Relaxed surfaces of MgSnAsP (Cc)

Miller indices refer to the conventional cell with roughly a = 8.5 Å, b = 8.5 Å, c = 7.2 Å, beta = 125.9°. A slab's termination, or an adsorbate's site, needn't be the most stable one. Unless it was free, the lattice is the bulk crystal's, which may come from another functional.

A (010) slab with CO added as an adsorbate (As6CMg6OP6Sn6), relaxed in r2SCAN with the first 12 atoms held:
26
Lattice="7.208 0 0 2.2542 6.8822 0 0 0 24.9811" pbc="T T F"
P 4.742 6.017 5.638
As 7.289 2.563 5.794
Sn 0.402 0.046 6.367
Mg 4.914 3.629 6.389
Mg 5.738 6.843 7.84
P 3.49 2.495 8.133
Sn 1.099 3.338 8.071
As 8.185 5.953 8.064
As 4.651 5.933 10.1
P 7.102 2.501 10.152
Sn 4.703 3.318 10.206
Mg 9.388 6.836 10.264
As 3.446 2.467 12.312
Mg 8.211 3.411 12.256
Sn 5.835 6.747 12.281
P 8.232 5.96 12.363
Mg 4.803 3.381 14.291
P 4.574 5.935 14.326
As 7.246 2.53 14.511
Sn 9.35 6.79 14.508
Mg 6.03 6.125 16.343
P 3.565 2.362 16.501
As 8.525 5.913 16.827
Sn 8.146 3.25 16.939
C 4.365 3.659 17.061
O 4.964 4.629 17.424

A (010) slab with CO added as an adsorbate (As6CMg6OP6Sn6), relaxed in r2SCAN with the first 12 atoms held:
26
Lattice="7.208 0 0 2.2542 6.8822 0 0 0 24.9811" pbc="T T F"
P 4.742 6.017 5.638
As 7.289 2.563 5.794
Sn 0.402 0.046 6.367
Mg 4.914 3.629 6.389
Mg 5.738 6.843 7.84
P 3.49 2.495 8.133
Sn 1.099 3.338 8.071
As 8.185 5.953 8.064
As 4.651 5.933 10.1
P 7.102 2.501 10.152
Sn 4.703 3.318 10.206
Mg 9.388 6.836 10.264
As 3.46 2.475 12.328
Mg 8.217 3.409 12.254
Sn 5.838 6.748 12.276
P 8.238 5.957 12.356
Mg 4.803 3.412 14.34
P 4.592 5.936 14.35
As 7.216 2.526 14.493
Sn 9.375 6.792 14.492
Mg 6.198 6.778 16.071
P 3.277 2.403 16.299
As 8.488 5.938 16.791
Sn 7.935 3.302 16.968
C 4.136 2.846 17.658
O 4.677 3.2 18.615

A (010) slab with CO added as an adsorbate (As6CMg6OP6Sn6), relaxed in r2SCAN with the first 12 atoms held:
26
Lattice="7.208 0 0 2.2542 6.8822 0 0 0 24.9811" pbc="T T F"
P 4.742 6.017 5.638
As 7.289 2.563 5.794
Sn 0.402 0.046 6.367
Mg 4.914 3.629 6.389
Mg 5.738 6.843 7.84
P 3.49 2.495 8.133
Sn 1.099 3.338 8.071
As 8.185 5.953 8.064
As 4.651 5.933 10.1
P 7.102 2.501 10.152
Sn 4.703 3.318 10.206
Mg 9.388 6.836 10.264
Mg 8.258 3.396 12.219
P 8.223 5.942 12.328
Sn 5.824 6.757 12.281
As 3.52 2.489 12.379
P 4.611 5.926 14.342
As 7.063 2.512 14.428
Sn 2.224 6.777 14.402
Mg 4.607 3.383 14.633
Sn 1.535 3.489 16.123
Mg 3.682 0.1 16.222
As 8.416 6.007 16.683
P 3.615 2.562 16.845
C 4.919 6.129 18.146
O 4.569 5.853 19.177
